Relaxed structures from a DFT study of the etch step (*O)Si(CH3)3 + HF(g) → (*O)SiF(CH3)2 + CH4(g) (HF replacing CH3) on α-cristobalite SiO2(101) with 2.4 OSiMe3 and 2.4 OH per nm²

They can include metastable forms and reference structures, such as a clean host or a free molecule. Learned potentials proposed many of the starting structures, and made any amorphous part.

A slab (C12FH49O64Si36), relaxed in r2SCAN+rVV10 with the first 40 atoms held:
162
Lattice="12.8567 0 0 -2.0524 12.6918 0 0 0 25" pbc="T T F"
H 7.08 2.814 6
H 3.353 5.987 6
H -0.375 9.16 6
H 8.755 12.333 6
H 1.73 0.184 6.474
H 10.859 3.357 6.474
H 7.132 6.53 6.474
H 3.405 9.703 6.474
O 5.86 1.102 7.332
O 2.133 4.275 7.332
O 11.262 7.448 7.332
O 7.535 10.621 7.332
Si 6.589 2.542 7.355
Si 2.862 5.715 7.355
Si -0.866 8.888 7.355
Si 8.264 12.061 7.355
Si 2.254 0.295 7.843
O 9.267 0.518 7.774
Si 11.383 3.467 7.843
O 5.539 3.691 7.774
Si 7.656 6.64 7.843
O 1.812 6.864 7.774
Si 3.929 9.813 7.843
O 10.941 10.037 7.774
O 0 2.816 7.898
O 9.129 5.989 7.898
O 5.402 9.162 7.898
O 1.675 12.335 7.898
Si 5.232 0.017 8.345
O 2.383 1.84 8.29
Si 1.505 3.19 8.345
O 11.512 5.013 8.29
Si 10.634 6.363 8.345
O 7.785 8.186 8.29
Si 6.907 9.536 8.345
O 4.058 11.358 8.29
O 7.806 2.577 8.414
O 4.078 5.75 8.414
O 0.351 8.923 8.414
O 9.481 12.096 8.414
Si 9.103 1.724 8.833
Si 1.646 8.068 8.841
O 10.411 2.67 8.866
Si 5.376 4.891 8.851
O 6.681 5.846 8.866
O 2.958 9.012 8.866
Si 10.778 11.235 8.853
O -0.773 12.189 8.865
O 5.282 0.638 9.831
O 1.55 3.806 9.843
O 10.691 6.981 9.837
O 6.922 10.146 9.854
O 8.863 1.13 10.305
O 1.406 7.488 10.324
O 10.58 10.639 10.341
O 5.184 4.317 10.35
O 0.479 1.882 11.249
O 9.578 5.063 11.215
O 2.12 11.407 11.234
Si 4.833 0.189 11.312
Si 1.115 3.365 11.336
Si 10.242 6.536 11.322
O 5.854 8.224 11.26
Si 6.503 9.708 11.352
O 11.084 0.584 11.62
Si 9.588 1.165 11.742
O 3.591 6.932 11.669
O 7.343 3.795 11.799
Si 5.826 4.334 11.835
Si 2.092 7.527 11.781
O -0.116 10.11 11.785
Si -1.626 10.676 11.825
O 3.726 1.225 11.856
O 0.006 4.387 11.913
O 9.136 7.571 11.874
O 5.39 10.699 11.99
O 6.109 0.234 12.295
Si 12.538 0.894 12.258
O 9.661 2.671 12.333
O 2.377 3.412 12.341
Si 8.862 4.073 12.281
O 11.499 6.564 12.332
Si 5.056 7.237 12.254
Si 1.381 10.433 12.304
O 5.849 5.848 12.442
O 2.191 9.031 12.374
O 7.763 9.733 12.355
O -1.571 12.192 12.394
O 8.727 0.227 12.717
O 4.952 3.39 12.802
O 1.239 6.597 12.773
O 10.345 9.75 12.805
Si 3.605 2.492 12.854
Si -0.1 5.695 12.865
Si 9.012 8.841 12.874
Si 5.307 12.073 12.857
O 12.434 1.526 13.744
O 4.958 7.944 13.739
H 4.648 8.86 13.733
O 8.951 4.686 13.779
O 1.426 11.073 13.792
H 12.085 2.416 13.85
H 1.119 11.976 13.924
H 8.464 5.491 13.978
O 3.351 1.918 14.33
O -0.284 5.233 14.389
O 8.78 8.306 14.363
O 5.127 11.769 14.423
H 7.507 2.222 14.459
H 0.02 8.226 14.776
H 11.128 8.009 14.897
H 5.898 1.759 15.008
H 6.65 6.177 14.973
H 6.345 9.804 15.087
C 6.951 1.783 15.291
H 3.491 4.847 15.265
H 4.462 7.486 15.255
H 7.925 12.085 15.29
H 9.841 1.14 15.407
C -0.785 7.849 15.415
H 0.76 3.275 15.53
Si 7.613 0.087 15.694
H 4.988 4.038 15.735
C 9.478 0.201 15.83
Si -0.442 6.068 15.833
Si 8.007 8.102 15.82
Si 3.086 2.487 15.881
C 7.238 6.403 15.868
H 0.808 1.572 15.983
C 3.927 4.141 15.977
H 7.965 5.603 16.021
C 6.729 9.424 16.033
H 7.062 2.463 16.142
F 4.129 7.379 16.134
C 1.255 2.549 16.177
H 10.135 5.158 16.173
H 1.964 6.489 16.298
H -0.786 8.466 16.316
H 5.88 9.054 16.612
H 7.166 10.267 16.569
C 11.073 5.14 16.729
H 6.535 6.366 16.705
H 3.494 0.243 16.835
H 11.379 4.092 16.813
C 1.123 6.042 16.829
H 9.806 0.157 16.872
H 3.851 4.604 16.962
C 3.814 1.261 17.072
H 4.901 1.28 17.081
H 9.739 9.254 17.145
H 3.754 11.775 17.052
H 1.046 2.816 17.216
H 1.413 5.045 17.154
H 9.985 7.506 17.233
C 9.23 8.289 17.207
C 4.789 12.07 17.23
H 5.33 11.192 17.58
H 10.894 5.511 17.74
H 0.958 6.646 17.727
H 6.846 0.116 18.036
H 3.469 1.484 18.085
H 8.685 8.264 18.155

A slab (C12FH49O64Si36), relaxed in r2SCAN+rVV10 with the first 40 atoms held:
162
Lattice="12.8567 0 0 -2.0524 12.6918 0 0 0 25" pbc="T T F"
H 7.08 2.814 6
H 3.353 5.987 6
H -0.375 9.16 6
H 8.755 12.333 6
H 1.73 0.184 6.474
H 10.859 3.357 6.474
H 7.132 6.53 6.474
H 3.405 9.703 6.474
O 5.86 1.102 7.332
O 2.133 4.275 7.332
O 11.262 7.448 7.332
O 7.535 10.621 7.332
Si 6.589 2.542 7.355
Si 2.862 5.715 7.355
Si -0.866 8.888 7.355
Si 8.264 12.061 7.355
Si 2.254 0.295 7.843
O 9.267 0.518 7.774
Si 11.383 3.467 7.843
O 5.539 3.691 7.774
Si 7.656 6.64 7.843
O 1.812 6.864 7.774
Si 3.929 9.813 7.843
O 10.941 10.037 7.774
O 0 2.816 7.898
O 9.129 5.989 7.898
O 5.402 9.162 7.898
O 1.675 12.335 7.898
Si 5.232 0.017 8.345
O 2.383 1.84 8.29
Si 1.505 3.19 8.345
O 11.512 5.013 8.29
Si 10.634 6.363 8.345
O 7.785 8.186 8.29
Si 6.907 9.536 8.345
O 4.058 11.358 8.29
O 7.806 2.577 8.414
O 4.078 5.75 8.414
O 0.351 8.923 8.414
O 9.481 12.096 8.414
Si 9.104 1.722 8.837
Si 5.377 4.892 8.846
Si 1.647 8.07 8.835
O 10.41 2.671 8.866
O 6.682 5.844 8.865
O 2.958 9.014 8.866
Si 10.778 11.235 8.854
O -0.774 12.19 8.865
O 5.285 0.631 9.839
O 10.683 6.994 9.83
O 6.945 10.148 9.847
O 1.511 3.797 9.855
O 8.888 1.124 10.315
O 5.179 4.299 10.334
O 1.408 7.486 10.316
O 10.592 10.637 10.344
O 9.67 5.031 11.227
O 5.926 8.183 11.238
O 2.151 11.375 11.217
Si 4.862 0.157 11.322
O 0.519 1.866 11.314
Si 10.288 6.523 11.321
Si 6.536 9.676 11.337
Si 1.147 3.353 11.37
O 3.647 6.934 11.577
O 11.111 0.586 11.654
O 7.395 3.795 11.696
Si 2.151 7.51 11.744
Si 9.604 1.145 11.759
Si 5.873 4.314 11.793
O -0.091 10.093 11.773
Si -1.604 10.655 11.823
O 3.752 1.166 11.913
O 9.167 7.518 11.92
O 0.053 4.34 12.045
O 5.413 10.663 11.955
Si 5.096 7.211 12.232
O 6.142 0.189 12.303
Si 12.566 0.871 12.303
O 2.464 3.409 12.303
Si 8.886 4.058 12.261
O 11.584 6.582 12.276
O 7.804 9.721 12.33
Si 1.411 10.405 12.287
O 9.659 2.644 12.368
O 5.884 5.815 12.413
O 2.223 9.006 12.366
O -1.55 12.161 12.415
O 8.752 0.186 12.727
O 1.333 6.558 12.742
Si 3.672 2.483 12.85
O 5.046 3.332 12.763
O 10.374 9.716 12.799
Si 5.34 12.014 12.849
Si -0.044 5.725 12.883
Si 9.031 8.822 12.874
O 4.959 7.866 13.713
O 12.47 1.466 13.808
O 8.897 4.683 13.757
H 4.558 8.741 13.765
O 1.461 11.046 13.777
H 12.093 2.342 13.93
H 8.503 5.551 13.889
H 1.096 11.927 13.909
H 0.049 8.549 14.325
O 3.424 2.001 14.361
O 8.757 8.314 14.367
O 5.163 11.638 14.402
O -0.264 5.465 14.455
H 7.753 2.062 14.654
H 6.046 1.705 14.928
H 11.252 8.262 14.858
H 3.991 4.974 15.092
C -0.562 8.223 15.171
H 9.931 0.03 15.321
H 2.393 6.88 15.327
C 7.043 1.632 15.367
H 1.021 3.7 15.39
H 6.455 9.883 15.536
H 5.351 3.982 15.615
H 7.133 5.946 15.682
Si -0.025 6.531 15.728
C 4.319 4.256 15.847
H 5.768 8.302 15.762
Si 5.45 12.563 15.766
Si 3.261 2.722 15.858
Si 8.216 8.151 15.921
H -0.418 8.959 15.965
H 0.908 2.089 16.099
C 1.453 3.035 16.139
H 8.828 5.713 16.126
C 6.555 8.97 16.122
C 1.772 6.64 16.193
C 7.263 12.521 16.202
H 7.069 2.261 16.261
C 7.955 6.345 16.287
H 2.156 5.728 16.646
H 7.584 11.572 16.633
H 9.706 9.945 16.739
H 4.316 4.768 16.812
H 3.36 11.734 16.783
H 9.534 0.612 16.934
H 10.768 5.864 16.938
H 1.9 7.446 16.922
H 3.354 0.551 17.036
H 4.918 1.367 17.122
H 1.288 3.48 17.125
C 9.443 8.939 17.074
C 4.402 11.807 17.101
C 3.842 1.522 17.15
C 11.836 5.872 17.153
H 10.366 8.364 17.153
H 6.392 9.227 17.173
H 7.651 6.233 17.332
H 5.143 7.525 17.31
H 4.749 10.798 17.33
H -0.721 4.847 17.382
F 4.894 7.015 18.043
H 4.433 12.387 18.026
H 3.586 1.903 18.143
H -0.862 6.474 18.051
H 9.013 9.02 18.075

A slab (C12FH49O64Si36), relaxed in r2SCAN+rVV10 with the first 40 atoms held:
162
Lattice="12.8567 0 0 -2.0524 12.6918 0 0 0 25" pbc="T T F"
H 7.08 2.814 6
H 3.353 5.987 6
H -0.375 9.16 6
H 8.755 12.333 6
H 1.73 0.184 6.474
H 10.859 3.357 6.474
H 7.132 6.53 6.474
H 3.405 9.703 6.474
O 5.86 1.102 7.332
O 2.133 4.275 7.332
O 11.262 7.448 7.332
O 7.535 10.621 7.332
Si 6.589 2.542 7.355
Si 2.862 5.715 7.355
Si -0.866 8.888 7.355
Si 8.264 12.061 7.355
Si 2.254 0.295 7.843
O 9.267 0.518 7.774
Si 11.383 3.467 7.843
O 5.539 3.691 7.774
Si 7.656 6.64 7.843
O 1.812 6.864 7.774
Si 3.929 9.813 7.843
O 10.941 10.037 7.774
O 0 2.816 7.898
O 9.129 5.989 7.898
O 5.402 9.162 7.898
O 1.675 12.335 7.898
Si 5.232 0.017 8.345
O 2.383 1.84 8.29
Si 1.505 3.19 8.345
O 11.512 5.013 8.29
Si 10.634 6.363 8.345
O 7.785 8.186 8.29
Si 6.907 9.536 8.345
O 4.058 11.358 8.29
O 7.806 2.577 8.414
O 4.078 5.75 8.414
O 0.351 8.923 8.414
O 9.481 12.096 8.414
Si 9.102 1.722 8.841
Si 5.376 4.891 8.85
Si 1.648 8.069 8.84
Si 10.779 11.237 8.848
O 10.411 2.669 8.865
O 6.682 5.844 8.865
O 2.957 9.016 8.865
O -0.773 12.191 8.865
O 5.278 0.64 9.835
O 1.53 3.8 9.847
O 10.676 6.986 9.835
O 6.938 10.148 9.846
O 8.878 1.143 10.327
O 5.181 4.295 10.337
O 1.422 7.491 10.326
O 10.585 10.64 10.335
O 9.623 5.046 11.248
O 2.165 11.398 11.243
Si 4.859 0.187 11.325
O 0.495 1.878 11.294
Si 10.262 6.529 11.325
O 5.901 8.221 11.28
Si 6.529 9.707 11.345
Si 1.126 3.364 11.35
O 3.637 6.948 11.645
O 11.09 0.598 11.65
O 7.367 3.775 11.746
O -0.085 10.121 11.75
Si 9.591 1.174 11.773
Si 5.853 4.325 11.809
Si 2.138 7.523 11.771
Si -1.599 10.671 11.805
O 3.742 1.197 11.906
O 9.141 7.535 11.909
O 5.425 10.72 11.95
O 0.023 4.376 11.959
O 6.142 0.242 12.301
Si 12.549 0.883 12.288
O 2.414 3.42 12.319
Si 8.858 4.075 12.298
O 11.548 6.594 12.294
Si 5.097 7.23 12.28
O 7.813 9.76 12.321
Si 1.406 10.426 12.298
O 9.657 2.673 12.388
O 5.895 5.833 12.4
O 2.206 9.023 12.385
O -1.563 12.175 12.403
O 8.745 0.231 12.763
O 4.991 3.374 12.783
O 1.294 6.581 12.76
O 10.392 9.718 12.776
Si 3.631 2.502 12.857
Si -0.07 5.72 12.859
Si 9.035 8.844 12.851
Si 5.331 12.059 12.857
O 12.45 1.475 13.794
O 8.866 4.714 13.79
O 5.004 7.839 13.78
O 1.419 11.066 13.789
H 12.072 2.351 13.921
H 8.495 5.595 13.908
H 4.572 8.69 13.901
H 1.069 11.954 13.911
O 3.362 1.998 14.361
O -0.287 5.343 14.403
O 8.777 8.352 14.363
O 5.121 11.663 14.398
H 0.02 8.369 14.535
H 7.448 1.997 14.617
H 5.718 1.716 14.819
H 11.156 8.121 14.831
H 8.899 11.412 14.926
H 3.639 5.02 15.037
C 6.685 1.627 15.31
C -0.711 8.028 15.275
H 0.803 3.532 15.389
H 6.176 9.835 15.4
H 10.399 10.626 15.351
H 5.088 4.157 15.546
C 9.364 10.774 15.682
Si 3.115 2.727 15.848
C 4.041 4.343 15.795
Si -0.296 6.287 15.784
Si 8.515 9.11 15.825
Si 5.049 12.572 15.799
H 2.131 6.751 15.867
H 9.514 0.403 15.977
H 0.831 1.882 16.013
H 6.267 8.186 16.017
C 1.284 2.872 16.109
H -0.637 8.711 16.126
C 6.687 9.19 16.114
H 6.696 2.294 16.175
H 10.362 5.37 16.427
H 2.84 11.622 16.384
C 1.385 6.38 16.573
H 9.334 11.344 16.616
C 6.704 12.68 16.645
H 4.01 4.869 16.752
C 11.345 5.43 16.897
C 3.821 11.669 16.86
H 1.735 5.431 16.973
H 4.17 10.641 16.99
H 7.064 11.728 17.031
H 1.069 3.242 17.114
H 11.691 4.407 17.066
H 6.47 9.548 17.123
H 11.103 10.794 17.085
H 3.296 0.643 17.168
H 4.83 1.517 17.21
C 3.749 1.636 17.208
H 8.852 7.105 17.221
C 9.24 8.125 17.22
H 10.326 8.077 17.214
H 1.335 7.096 17.399
H 8.661 0.674 17.492
F -1.108 10.629 17.73
H 11.238 5.914 17.869
H 3.703 12.11 17.851
H 3.461 2.081 18.165
H 8.933 8.589 18.161

A slab (C11FH45O64Si36), relaxed in r2SCAN+rVV10 with the first 40 atoms held:
157
Lattice="12.8567 0 0 -2.0524 12.6918 0 0 0 25" pbc="T T F"
H 7.08 2.814 6
H 3.353 5.987 6
H -0.375 9.16 6
H 8.755 12.333 6
H 1.73 0.184 6.474
H 10.859 3.357 6.474
H 7.132 6.53 6.474
H 3.405 9.703 6.474
O 5.86 1.102 7.332
O 2.133 4.275 7.332
O 11.262 7.448 7.332
O 7.535 10.621 7.332
Si 6.589 2.542 7.355
Si 2.862 5.715 7.355
Si -0.866 8.888 7.355
Si 8.264 12.061 7.355
Si 2.254 0.295 7.843
O 9.267 0.518 7.774
Si 11.383 3.467 7.843
O 5.539 3.691 7.774
Si 7.656 6.64 7.843
O 1.812 6.864 7.774
Si 3.929 9.813 7.843
O 10.941 10.037 7.774
O 0 2.816 7.898
O 9.129 5.989 7.898
O 5.402 9.162 7.898
O 1.675 12.335 7.898
Si 5.232 0.017 8.345
O 2.383 1.84 8.29
Si 1.505 3.19 8.345
O 11.512 5.013 8.29
Si 10.634 6.363 8.345
O 7.785 8.186 8.29
Si 6.907 9.536 8.345
O 4.058 11.358 8.29
O 7.806 2.577 8.414
O 4.078 5.75 8.414
O 0.351 8.923 8.414
O 9.481 12.096 8.414
Si 9.103 1.72 8.838
Si 1.649 8.071 8.837
O 10.408 2.673 8.866
Si 5.376 4.892 8.853
O 6.683 5.844 8.865
O 2.957 9.017 8.866
Si 10.777 11.237 8.851
O -0.773 12.189 8.865
O 5.325 0.621 9.837
O 10.676 6.964 9.847
O 6.935 10.167 9.832
O 1.511 3.8 9.85
O 8.887 1.108 10.31
O 1.418 7.5 10.323
O 10.562 10.661 10.345
O 5.163 4.331 10.352
O 1.905 11.558 11.227
Si 4.723 0.29 11.292
O 0.237 2.024 11.294
Si 0.98 3.46 11.338
O 9.385 5.209 11.309
Si 10.122 6.644 11.328
O 5.693 8.369 11.268
Si 6.393 9.827 11.311
O 3.671 1.457 11.649
Si 9.495 1.241 11.796
O -0.074 4.577 11.847
O 3.521 6.98 11.823
Si 2.046 7.625 11.801
O 9.069 7.79 11.754
Si -1.692 10.762 11.844
O 5.316 10.939 11.773
O 10.962 0.574 11.871
O 7.232 3.781 11.894
Si 5.753 4.427 11.857
O -0.212 10.121 11.879
O 9.636 2.784 12.248
Si 12.46 0.965 12.346
Si 8.744 4.133 12.337
Si 5.015 7.343 12.325
O 2.167 9.158 12.313
Si 1.294 10.521 12.313
O -1.577 12.298 12.343
O 5.879 0.278 12.422
O 2.197 3.468 12.402
O 5.849 5.962 12.372
O 11.32 6.651 12.415
O 7.612 9.874 12.368
O 8.493 0.463 12.787
Si 3.504 2.594 12.785
O 4.785 3.581 12.834
O 1.083 6.799 12.787
Si 8.889 8.994 12.816
O 10.204 9.931 12.841
Si 5.167 12.159 12.831
Si -0.209 5.835 12.857
O 5.023 7.991 13.816
O 1.382 11.137 13.81
O 12.503 1.549 13.86
O 8.679 4.672 13.855
H 4.627 8.863 13.922
H 1.164 12.067 13.943
H 12.23 2.458 14.015
O 3.317 1.835 14.187
H 9.412 5.11 14.302
O 8.616 8.422 14.289
O 5.068 11.588 14.333
O -0.328 5.356 14.395
H 8.128 12.385 14.714
H 2.529 6.061 14.945
H -1.219 8.162 15.011
H 0.5 8.549 14.953
H 6.864 5.968 15.117
H 7.99 10.663 15.073
C 7.752 11.661 15.44
H 7.876 1.643 15.505
F 9.786 6.492 15.526
C -0.267 8.023 15.525
Si 0.178 6.222 15.745
Si 8.602 7.589 15.68
Si 5.928 11.876 15.733
Si 3.402 2.005 15.835
H 5.633 3.068 15.803
H 1.292 3.275 15.85
H 4.366 4.287 15.79
C 2.035 6.094 15.919
C 7.043 6.655 15.945
H 2.71 12.627 15.946
H 6.18 7.316 16.019
C 4.657 3.326 16.219
C 7.669 0.929 16.307
H 1.017 1.595 16.289
C 1.693 2.441 16.429
H 2.418 6.974 16.445
H 8.304 11.813 16.372
H 1.044 12.306 16.413
C 3.91 0.338 16.498
H 2.339 5.215 16.488
H -0.337 8.516 16.5
H 6.644 1.084 16.643
H 5.489 9.605 16.599
H 9.953 9.299 16.821
H 7.113 6.068 16.866
C 5.291 10.62 16.951
H 8.333 1.175 17.14
C 9.086 8.689 17.081
H 4.212 10.72 17.087
C -0.632 5.448 17.229
H 11.146 5.596 17.236
H 4.775 3.464 17.297
H -0.434 4.374 17.257
H 8.267 9.362 17.344
H 1.682 2.724 17.484
H 4.188 0.399 17.553
H 5.765 10.733 17.93
H 9.333 8.098 17.967
H -0.22 5.881 18.144

A slab (C11FH45O64Si36), relaxed in r2SCAN+rVV10 with the first 40 atoms held:
157
Lattice="12.8567 0 0 -2.0524 12.6918 0 0 0 25" pbc="T T F"
H 7.08 2.814 6
H 3.353 5.987 6
H -0.375 9.16 6
H 8.755 12.333 6
H 1.73 0.184 6.474
H 10.859 3.357 6.474
H 7.132 6.53 6.474
H 3.405 9.703 6.474
O 5.86 1.102 7.332
O 2.133 4.275 7.332
O 11.262 7.448 7.332
O 7.535 10.621 7.332
Si 6.589 2.542 7.355
Si 2.862 5.715 7.355
Si -0.866 8.888 7.355
Si 8.264 12.061 7.355
Si 2.254 0.295 7.843
O 9.267 0.518 7.774
Si 11.383 3.467 7.843
O 5.539 3.691 7.774
Si 7.656 6.64 7.843
O 1.812 6.864 7.774
Si 3.929 9.813 7.843
O 10.941 10.037 7.774
O 0 2.816 7.898
O 9.129 5.989 7.898
O 5.402 9.162 7.898
O 1.675 12.335 7.898
Si 5.232 0.017 8.345
O 2.383 1.84 8.29
Si 1.505 3.19 8.345
O 11.512 5.013 8.29
Si 10.634 6.363 8.345
O 7.785 8.186 8.29
Si 6.907 9.536 8.345
O 4.058 11.358 8.29
O 7.806 2.577 8.414
O 4.078 5.75 8.414
O 0.351 8.923 8.414
O 9.481 12.096 8.414
Si 9.104 1.72 8.838
Si 1.649 8.071 8.837
O 10.408 2.673 8.866
Si 5.376 4.892 8.853
O 6.683 5.843 8.865
O 2.957 9.017 8.866
Si 10.777 11.237 8.851
O -0.773 12.189 8.865
O 5.328 0.622 9.836
O 1.511 3.801 9.85
O 10.675 6.963 9.848
O 6.936 10.168 9.831
O 8.887 1.107 10.31
O 1.419 7.5 10.323
O 10.564 10.66 10.344
O 5.163 4.329 10.35
O 1.921 11.547 11.222
Si 4.731 0.283 11.291
O 0.247 2.018 11.291
Si 0.987 3.455 11.339
O 9.4 5.201 11.318
Si 10.132 6.64 11.333
O 5.713 8.359 11.268
Si 6.403 9.821 11.312
O 3.673 1.442 11.655
Si 9.501 1.233 11.794
O 3.531 6.98 11.808
Si 2.054 7.62 11.798
O 9.076 7.779 11.767
Si -1.684 10.758 11.841
O 5.319 10.925 11.781
O 10.969 0.57 11.86
O 7.239 3.776 11.881
Si 5.759 4.418 11.854
O -0.068 4.566 11.858
O -0.203 10.119 11.87
Si 12.466 0.96 12.341
O 9.64 2.775 12.251
Si 8.749 4.125 12.338
Si 5.023 7.336 12.321
O 2.172 9.15 12.316
Si 1.302 10.515 12.31
O -1.57 12.293 12.343
O 5.891 0.273 12.419
O 2.209 3.463 12.397
O 5.852 5.951 12.374
O 11.337 6.651 12.412
O 7.626 9.874 12.363
O 8.505 0.449 12.786
Si 3.511 2.585 12.786
O 4.797 3.565 12.832
O 1.1 6.787 12.786
Si 8.898 8.993 12.82
O 10.216 9.925 12.841
Si 5.175 12.151 12.833
Si -0.197 5.83 12.861
O 5.025 7.982 13.813
O 1.387 11.136 13.805
O 12.503 1.546 13.855
O 8.671 4.656 13.858
H 4.627 8.853 13.919
H 1.167 12.065 13.936
H 12.208 2.448 14.01
O 3.318 1.832 14.19
H 9.394 5.107 14.307
O 8.618 8.435 14.297
O 5.072 11.587 14.337
O -0.318 5.361 14.402
H 8.134 12.391 14.741
H 2.541 6.265 14.998
H -1.226 8.169 14.993
H 0.494 8.559 14.954
H 6.829 6.014 15.065
H 7.993 10.665 15.082
H 7.879 1.639 15.516
F 9.786 6.486 15.503
C -0.28 8.034 15.52
C 7.753 11.659 15.457
Si 8.603 7.581 15.675
Si 5.927 11.872 15.741
Si 3.4 2.001 15.838
H 5.632 3.059 15.821
H 4.37 4.281 15.774
Si 0.171 6.236 15.753
H 1.279 3.259 15.851
C 7.044 6.644 15.929
C 2.023 6.127 15.95
H 2.715 12.629 15.952
H 6.191 7.306 16.077
C 4.652 3.325 16.221
C 7.665 0.923 16.316
H 1.019 1.579 16.297
C 1.69 2.43 16.432
H 2.342 5.178 16.381
H 8.297 11.803 16.394
H 1.048 12.302 16.413
C 3.912 0.337 16.502
H -0.362 8.533 16.49
H 6.637 1.078 16.644
H 2.363 6.921 16.622
H 5.477 9.599 16.593
H 7.139 5.998 16.806
H 9.954 9.273 16.843
C 5.285 10.614 16.953
C 9.087 8.659 17.093
H 4.206 10.718 17.089
H 8.322 1.168 17.155
C -0.645 5.459 17.233
H 11.128 5.572 17.215
H 4.758 3.479 17.298
H -0.413 4.393 17.283
H 8.268 9.328 17.365
H 1.679 2.716 17.487
H 4.186 0.397 17.558
H 5.759 10.717 17.932
H 9.332 8.055 17.969
H -0.267 5.92 18.149

A slab (C11FH45O64Si36), relaxed in r2SCAN+rVV10 with the first 40 atoms held:
157
Lattice="12.8567 0 0 -2.0524 12.6918 0 0 0 25" pbc="T T F"
H 7.08 2.814 6
H 3.353 5.987 6
H -0.375 9.16 6
H 8.755 12.333 6
H 1.73 0.184 6.474
H 10.859 3.357 6.474
H 7.132 6.53 6.474
H 3.405 9.703 6.474
O 5.86 1.102 7.332
O 2.133 4.275 7.332
O 11.262 7.448 7.332
O 7.535 10.621 7.332
Si 6.589 2.542 7.355
Si 2.862 5.715 7.355
Si -0.866 8.888 7.355
Si 8.264 12.061 7.355
Si 2.254 0.295 7.843
O 9.267 0.518 7.774
Si 11.383 3.467 7.843
O 5.539 3.691 7.774
Si 7.656 6.64 7.843
O 1.812 6.864 7.774
Si 3.929 9.813 7.843
O 10.941 10.037 7.774
O 0 2.816 7.898
O 9.129 5.989 7.898
O 5.402 9.162 7.898
O 1.675 12.335 7.898
Si 5.232 0.017 8.345
O 2.383 1.84 8.29
Si 1.505 3.19 8.345
O 11.512 5.013 8.29
Si 10.634 6.363 8.345
O 7.785 8.186 8.29
Si 6.907 9.536 8.345
O 4.058 11.358 8.29
O 7.806 2.577 8.414
O 4.078 5.75 8.414
O 0.351 8.923 8.414
O 9.481 12.096 8.414
Si 9.103 1.72 8.839
Si 1.649 8.071 8.836
O 10.408 2.673 8.866
Si 5.376 4.892 8.853
O 6.682 5.843 8.865
O 2.957 9.017 8.866
Si 10.777 11.237 8.852
O -0.773 12.19 8.865
O 5.326 0.623 9.835
O 1.511 3.802 9.85
O 10.677 6.965 9.847
O 6.935 10.167 9.832
O 8.887 1.108 10.311
O 1.416 7.499 10.321
O 10.567 10.659 10.345
O 5.162 4.328 10.35
O 1.923 11.549 11.227
Si 4.732 0.286 11.291
O 0.254 2.017 11.295
Si 0.991 3.456 11.341
O 9.408 5.2 11.316
Si 10.136 6.64 11.332
O 5.716 8.359 11.271
Si 6.404 9.822 11.314
O 3.674 1.444 11.656
Si 9.503 1.232 11.795
O 3.534 6.977 11.798
Si 2.057 7.618 11.794
O 9.078 7.778 11.767
Si -1.681 10.757 11.842
O 5.322 10.925 11.786
O 10.973 0.57 11.856
O 7.244 3.777 11.874
Si 5.763 4.417 11.852
O -0.067 4.565 11.862
O -0.2 10.119 11.873
Si 12.468 0.959 12.342
O 9.642 2.774 12.253
Si 8.752 4.125 12.335
Si 5.023 7.332 12.318
O 2.177 9.148 12.313
Si 1.307 10.513 12.312
O -1.568 12.292 12.344
O 5.896 0.28 12.413
O 2.215 3.469 12.396
O 5.855 5.95 12.372
O 11.342 6.654 12.41
O 7.629 9.873 12.364
O 8.511 0.446 12.789
Si 3.514 2.587 12.787
O 4.804 3.563 12.833
O 1.105 6.786 12.785
Si 8.902 8.991 12.82
O 10.22 9.923 12.841
Si 5.176 12.154 12.834
Si -0.194 5.831 12.862
O 5.015 7.976 13.811
O 1.396 11.124 13.81
O 12.499 1.543 13.857
O 8.669 4.661 13.852
H 4.58 8.829 13.919
H 1.179 12.053 13.95
H 12.208 2.446 14.01
O 3.318 1.835 14.19
H 9.395 5.102 14.308
O 8.625 8.431 14.297
O 5.056 11.598 14.339
O -0.316 5.368 14.404
H 8.121 12.37 14.776
H 0.478 8.566 14.938
H 2.542 6.282 15.004
H -1.24 8.174 15.003
H 6.825 6.015 15.052
H 7.958 10.639 15.081
H 7.821 1.629 15.541
F 9.784 6.479 15.505
C -0.287 8.043 15.517
C 7.727 11.629 15.475
Si 8.602 7.575 15.674
Si 3.389 2.007 15.839
H 5.629 3.052 15.836
H 1.279 3.281 15.834
H 4.372 4.282 15.788
Si 0.169 6.247 15.754
Si 5.903 11.859 15.751
C 7.04 6.641 15.919
C 2.022 6.145 15.954
H 2.689 12.625 15.966
H 6.189 7.306 16.068
C 4.647 3.322 16.231
C 7.652 0.907 16.346
H 1.002 1.605 16.285
C 1.678 2.451 16.421
H 2.343 5.198 16.389
H 8.268 11.747 16.418
H 1.015 12.311 16.413
C 3.884 0.34 16.507
H -0.356 8.546 16.486
H 2.356 6.942 16.625
H 5.44 9.583 16.597
H 6.641 1.052 16.726
H 7.131 5.991 16.794
H 9.937 9.277 16.847
C 5.236 10.598 16.948
C 9.081 8.649 17.098
H 4.153 10.7 17.056
H 8.346 1.151 17.155
C -0.646 5.471 17.235
H 11.128 5.577 17.213
H 4.747 3.471 17.31
H -0.406 4.406 17.291
H 8.255 9.303 17.384
H 1.665 2.74 17.475
H 4.149 0.4 17.566
H 5.683 10.706 17.939
H 9.342 8.039 17.966
H -0.273 5.939 18.15
